Relaxed structures: Fm-3m Ni(111) on Fm-3m TiC(100)

9 cells of Ni(111) on 5 of TiC(100), with [1-21] along [001]; the film is strained by +1.8% and −2.0% in the plane and +0.1% along its normal. The learned potential PET-MAD placed the film on the substrate, for up to three pairs of terminations. DFT then relaxed up to 6 Å on each side of the interface, with the rest of the substrate held and the rest of the film rigid, and the same atoms of each slab alone.

The interface (C30Ni54Ti30), relaxed in r2SCAN+rVV10:
114
Lattice="3.0589 3.0589 0 -9.1767 6.1178 0 0 0 35.84" pbc="T T F"
C -3.06 3.059 6.55
C -0.001 3.059 6.55
C 3.058 3.059 6.55
C -6.119 6.118 6.55
C -3.06 6.118 6.55
Ti -1.531 1.53 6.651
Ti 1.528 1.53 6.651
Ti -4.59 4.589 6.651
Ti -1.531 4.589 6.651
Ti -4.59 7.648 6.651
Ti -0.001 0.002 8.74
C -1.531 1.529 8.724
C 1.528 1.529 8.724
Ti -3.06 3.061 8.74
Ti -0.001 3.061 8.74
C -4.59 4.588 8.724
C -1.531 4.588 8.724
Ti -6.119 6.12 8.74
Ti -3.06 6.12 8.74
C -4.59 7.647 8.724
Ti -1.53 1.532 10.885
Ti 1.528 1.532 10.885
C -3.059 3.058 10.877
C 0 3.058 10.877
C 3.059 3.058 10.877
Ti -4.589 4.591 10.885
Ti -1.53 4.591 10.885
C -6.118 6.117 10.877
C -3.059 6.117 10.877
Ti -4.589 7.649 10.885
Ti 0 0 13.02
C -1.53 1.529 13.048
C 1.53 1.529 13.048
Ti -3.058 3.057 13.018
Ti 0.001 3.059 13.02
C -4.589 4.588 13.044
C -1.528 4.588 13.045
Ti -6.119 6.118 13.018
Ti -3.059 6.118 13.018
C -4.589 7.648 13.046
Ti -1.527 1.528 15.147
Ti 1.53 1.53 15.147
Ti -4.588 4.587 15.14
Ti -1.528 4.587 15.143
Ti -4.588 7.647 15.145
C 0 0.001 15.19
C -3.058 3.057 15.18
C 0.002 3.057 15.189
C -6.118 6.116 15.183
C -3.058 6.118 15.177
Ti -3.063 3.061 17.221
Ti -0.001 3.064 17.239
Ti -9.172 6.116 17.24
Ti -6.112 6.11 17.227
Ti -3.054 6.117 17.219
C -1.529 1.54 17.531
C -4.573 4.596 17.516
C -1.544 4.584 17.511
C -7.638 7.645 17.532
C -4.589 7.631 17.519
Ni 0.454 1.241 19.323
Ni -1.381 2.766 19.29
Ni 1.197 3.563 19.327
Ni -5.29 3.943 19.334
Ni -2.992 4.555 19.286
Ni -0.709 5.086 19.316
Ni -7.199 5.465 19.316
Ni -4.649 6.248 19.288
Ni -6.462 7.832 19.297
Ni -0.95 1.481 21.342
Ni 1.434 2.153 21.343
Ni -2.69 3.148 21.306
Ni -0.284 3.812 21.313
Ni -4.335 4.886 21.331
Ni -1.984 5.546 21.32
Ni -8.472 5.879 21.314
Ni -6.072 6.532 21.308
Ni -3.675 7.243 21.326
Ni -2.34 1.785 23.313
Ni 0.049 2.467 23.326
Ni 2.424 3.151 23.326
Ni -4.037 3.488 23.314
Ni -1.658 4.162 23.309
Ni -5.73 5.182 23.316
Ni -3.35 5.869 23.325
Ni -7.433 6.879 23.313
Ni -5.057 7.561 23.311
Ni 0.362 1.084 25.319
Ni -1.338 2.783 25.319
Ni 1.042 3.463 25.319
Ni -5.416 3.803 25.319
Ni -3.037 4.482 25.319
Ni -0.658 5.162 25.319
Ni -7.115 5.502 25.319
Ni -4.736 6.182 25.319
Ni -6.436 7.881 25.319
Ni -0.998 1.423 27.324
Ni 1.381 2.103 27.324
Ni -2.697 3.123 27.324
Ni -0.318 3.803 27.324
Ni -4.396 4.822 27.324
Ni -2.017 5.502 27.324
Ni -8.475 5.842 27.324
Ni -6.096 6.521 27.324
Ni -3.717 7.201 27.324
Ni -2.357 1.763 29.33
Ni 0.022 2.443 29.33
Ni 2.401 3.123 29.33
Ni -4.057 3.463 29.33
Ni -1.677 4.142 29.33
Ni -5.756 5.162 29.33
Ni -3.377 5.842 29.33
Ni -7.455 6.861 29.33
Ni -5.076 7.541 29.33

The strained slab of Fm-3m Ni(111) alone (Ni54), relaxed in r2SCAN+rVV10:
54
Lattice="3.0589 3.0589 0 -9.1767 6.1178 0 0 0 23.04" pbc="T T F"
Ni 0.404 1.134 6.528
Ni -1.295 2.833 6.528
Ni 1.084 3.513 6.528
Ni -5.374 3.853 6.528
Ni -2.994 4.532 6.528
Ni -0.615 5.212 6.528
Ni -7.073 5.552 6.528
Ni -4.694 6.232 6.528
Ni -6.393 7.931 6.528
Ni -0.963 1.463 8.511
Ni 1.416 2.143 8.511
Ni -2.662 3.163 8.511
Ni -0.283 3.842 8.511
Ni -4.362 4.862 8.511
Ni -1.982 5.542 8.511
Ni -8.44 5.882 8.511
Ni -6.061 6.561 8.511
Ni -3.682 7.241 8.511
Ni -2.324 1.801 10.513
Ni 0.055 2.481 10.513
Ni 2.434 3.16 10.513
Ni -4.023 3.5 10.513
Ni -1.644 4.18 10.513
Ni -5.723 5.2 10.513
Ni -3.344 5.879 10.513
Ni -7.422 6.899 10.513
Ni -5.043 7.579 10.513
Ni 0.391 1.119 12.522
Ni -1.308 2.819 12.522
Ni 1.071 3.499 12.522
Ni -5.387 3.838 12.522
Ni -3.008 4.518 12.522
Ni -0.628 5.198 12.522
Ni -7.086 5.538 12.522
Ni -4.707 6.218 12.522
Ni -6.407 7.917 12.522
Ni -0.968 1.459 14.528
Ni 1.411 2.139 14.528
Ni -2.668 3.159 14.528
Ni -0.289 3.838 14.528
Ni -4.367 4.858 14.528
Ni -1.988 5.538 14.528
Ni -8.446 5.878 14.528
Ni -6.067 6.557 14.528
Ni -3.687 7.237 14.528
Ni -2.328 1.799 16.533
Ni 0.051 2.479 16.533
Ni 2.43 3.159 16.533
Ni -4.027 3.498 16.533
Ni -1.648 4.178 16.533
Ni -5.727 5.198 16.533
Ni -3.348 5.878 16.533
Ni -7.426 6.897 16.533
Ni -5.047 7.577 16.533
